Relaxed structures: Fm-3m CaSe(100) on R-3m RbHoSe2(0001)

5 cells of CaSe(100) on 6 of RbHoSe2(0001), with [011] along [11-20]; the film is strained by +3.7% and −0.2% in the plane and −0.4% along its normal. The learned potential PET-MAD placed the film on the substrate, for up to three pairs of terminations. DFT then relaxed up to 6 Å on each side of the interface, with the rest of the substrate held and the rest of the film rigid, and the same atoms of each slab alone.

The interface (35 Ca, 18 Ho, 18 Rb and 71 Se atoms), relaxed in r2SCAN+rVV10:
142
Lattice="-2.0881 3.6167 0 -18.7928 -10.85 0 0 0 57.6" pbc="T T F"
Rb -16.722 -7.248 6.533
Rb -10.458 -3.631 6.533
Rb -4.193 -0.014 6.533
Se -16.695 -4.817 8.65
Se -10.431 -1.201 8.65
Se -4.167 2.416 8.65
Se -18.805 -8.447 8.655
Se -12.541 -4.83 8.655
Se -6.276 -1.213 8.655
Ho -16.724 -9.656 10.224
Ho -14.604 -6.023 10.215
Ho -10.46 -6.039 10.224
Ho -8.34 -2.407 10.215
Ho -4.196 -2.423 10.224
Ho -2.076 1.21 10.215
Se -16.705 -7.233 11.798
Se -12.528 -7.233 11.798
Se -10.441 -3.617 11.798
Se -6.264 -3.617 11.798
Se -4.176 0 11.798
Se 0 0 11.798
Rb -18.793 -8.439 14.196
Rb -14.617 -8.439 14.196
Rb -12.528 -4.822 14.196
Rb -8.352 -4.822 14.196
Rb -6.264 -1.206 14.196
Rb -2.088 -1.206 14.196
Se -16.705 -9.644 16.593
Se -14.617 -6.028 16.593
Se -10.44 -6.028 16.593
Se -8.352 -2.411 16.593
Se -4.176 -2.411 16.593
Se -2.088 1.206 16.593
Ho -16.705 -7.233 18.145
Ho -12.528 -7.233 18.145
Ho -10.441 -3.617 18.145
Ho -6.264 -3.617 18.145
Ho -4.176 0 18.145
Ho 0 0 18.145
Se -18.793 -8.439 19.697
Se -14.617 -8.439 19.697
Se -12.528 -4.822 19.697
Se -8.352 -4.822 19.697
Se -6.264 -1.206 19.697
Se -2.088 -1.206 19.697
Rb -16.705 -9.645 22.094
Rb -14.617 -6.028 22.094
Rb -10.441 -6.028 22.094
Rb -8.352 -2.411 22.094
Rb -4.176 -2.411 22.094
Rb -2.088 1.206 22.094
Se -18.788 -10.846 24.485
Se -16.71 -7.235 24.496
Se -12.527 -7.231 24.486
Se -10.449 -3.62 24.5
Se -6.252 -3.609 24.501
Se -4.182 -0.002 24.506
Ho -18.81 -8.448 26.039
Ho -14.598 -8.427 26.049
Ho -12.559 -4.838 26.049
Ho -8.335 -4.81 26.045
Ho -2.068 -1.193 26.049
Ho -6.281 -1.214 26.069
Se -16.724 -9.654 27.588
Se -14.613 -6.024 27.602
Se -10.466 -6.04 27.588
Se -8.342 -2.404 27.602
Se -4.181 -2.413 27.614
Se -2.064 1.221 27.597
Rb -16.741 -7.253 29.684
Rb -10.45 -3.619 29.66
Rb -4.128 0.029 29.692
Se -17.977 -7.981 33.257
Se -14.261 -5.835 33.309
Se -10.484 -3.655 33.262
Se -6.712 -1.476 33.313
Se -2.99 0.672 33.256
Ca -2.13 3.58 33.327
Ca -13.442 -2.952 33.385
Ca -9.614 -0.741 33.392
Ca -17.146 -5.09 33.469
Ca -5.916 1.394 33.462
Ca -18.011 -8 36.245
Ca -10.486 -3.656 36.243
Ca -2.96 0.69 36.243
Se -2.133 3.578 36.24
Ca -14.239 -5.823 36.265
Se -17.172 -5.105 36.303
Se -13.407 -2.931 36.268
Ca -6.731 -1.487 36.266
Se -9.653 -0.764 36.271
Se -5.886 1.411 36.3
Se -18.003 -7.995 39.205
Se -14.245 -5.825 39.205
Ca -17.168 -5.102 39.205
Se -10.486 -3.655 39.205
Ca -13.409 -2.932 39.205
Se -6.728 -1.485 39.205
Ca -9.651 -0.762 39.205
Se -2.969 0.685 39.205
Ca -5.892 1.408 39.205
Ca -2.134 3.578 39.205
Ca -18.003 -7.995 42.153
Ca -14.245 -5.825 42.153
Se -17.168 -5.102 42.153
Ca -10.486 -3.655 42.153
Se -13.409 -2.932 42.153
Ca -6.728 -1.485 42.153
Se -9.651 -0.762 42.153
Ca -2.969 0.685 42.153
Se -5.892 1.408 42.153
Se -2.134 3.578 42.153
Se -18.003 -7.995 45.1
Se -14.245 -5.825 45.1
Ca -17.168 -5.102 45.1
Se -10.486 -3.655 45.1
Ca -13.409 -2.932 45.1
Se -6.728 -1.485 45.1
Ca -9.651 -0.762 45.1
Se -2.969 0.685 45.1
Ca -5.892 1.408 45.1
Ca -2.134 3.578 45.1
Se -17.168 -5.103 48.021
Se -13.409 -2.933 48.021
Se -9.651 -0.763 48.021
Se -5.892 1.407 48.021
Se -2.134 3.577 48.021
Ca -17.998 -7.995 48.064
Ca -14.239 -5.825 48.064
Ca -10.481 -3.655 48.064
Ca -6.722 -1.485 48.064
Ca -2.964 0.685 48.064
Ca -17.163 -5.103 50.898
Ca -13.405 -2.933 50.898
Ca -9.646 -0.763 50.898
Ca -5.888 1.407 50.898
Ca -2.129 3.577 50.898
Se -18 -7.996 51.011
Se -14.241 -5.826 51.011
Se -10.483 -3.656 51.011
Se -6.724 -1.486 51.011
Se -2.966 0.684 51.011

The strained slab of Fm-3m CaSe(100) alone (35 Ca and 35 Se atoms), relaxed in r2SCAN+rVV10:
70
Lattice="-2.0881 3.6167 0 -18.7928 -10.85 0 0 0 30.72" pbc="T T F"
Se -18.006 -7.998 6.503
Se -14.247 -5.828 6.503
Se -10.489 -3.657 6.504
Se -6.73 -1.487 6.503
Se -2.97 0.682 6.502
Ca -17.17 -5.106 6.617
Ca -13.412 -2.934 6.616
Ca -9.653 -0.766 6.616
Ca -5.893 1.405 6.615
Ca -2.135 3.574 6.616
Ca -18.006 -7.998 9.449
Ca -14.247 -5.828 9.449
Ca -10.489 -3.657 9.449
Ca -6.729 -1.486 9.448
Ca -2.969 0.682 9.449
Se -17.174 -5.103 9.491
Se -13.414 -2.933 9.491
Se -9.655 -0.763 9.49
Se -5.896 1.406 9.49
Se -2.139 3.576 9.491
Se -18.008 -7.996 12.413
Se -14.25 -5.826 12.413
Ca -17.173 -5.103 12.413
Se -10.491 -3.656 12.413
Ca -13.414 -2.933 12.413
Se -6.732 -1.486 12.413
Ca -9.656 -0.763 12.413
Se -2.974 0.684 12.413
Ca -5.897 1.407 12.413
Ca -2.139 3.577 12.413
Ca -18.008 -7.996 15.36
Ca -14.25 -5.826 15.36
Se -17.173 -5.103 15.36
Ca -10.491 -3.656 15.36
Se -13.414 -2.933 15.36
Ca -6.732 -1.486 15.36
Se -9.656 -0.763 15.36
Ca -2.974 0.684 15.36
Se -5.897 1.407 15.36
Se -2.139 3.577 15.36
Se -18.008 -7.996 18.308
Se -14.25 -5.826 18.308
Ca -17.173 -5.103 18.308
Se -10.491 -3.656 18.308
Ca -13.414 -2.933 18.308
Se -6.732 -1.486 18.308
Ca -9.656 -0.763 18.308
Se -2.974 0.684 18.308
Ca -5.897 1.407 18.308
Ca -2.139 3.577 18.308
Se -17.173 -5.103 21.229
Se -13.414 -2.933 21.229
Se -9.656 -0.763 21.229
Se -5.897 1.407 21.229
Se -2.139 3.577 21.229
Ca -18.003 -7.996 21.272
Ca -14.245 -5.825 21.272
Ca -10.486 -3.655 21.272
Ca -6.727 -1.485 21.272
Ca -2.969 0.684 21.272
Ca -17.169 -5.104 24.106
Ca -13.41 -2.934 24.106
Ca -9.651 -0.764 24.106
Ca -5.893 1.406 24.106
Ca -2.134 3.576 24.106
Se -18.005 -7.997 24.218
Se -14.246 -5.827 24.218
Se -10.488 -3.657 24.218
Se -6.729 -1.487 24.218
Se -2.971 0.683 24.218
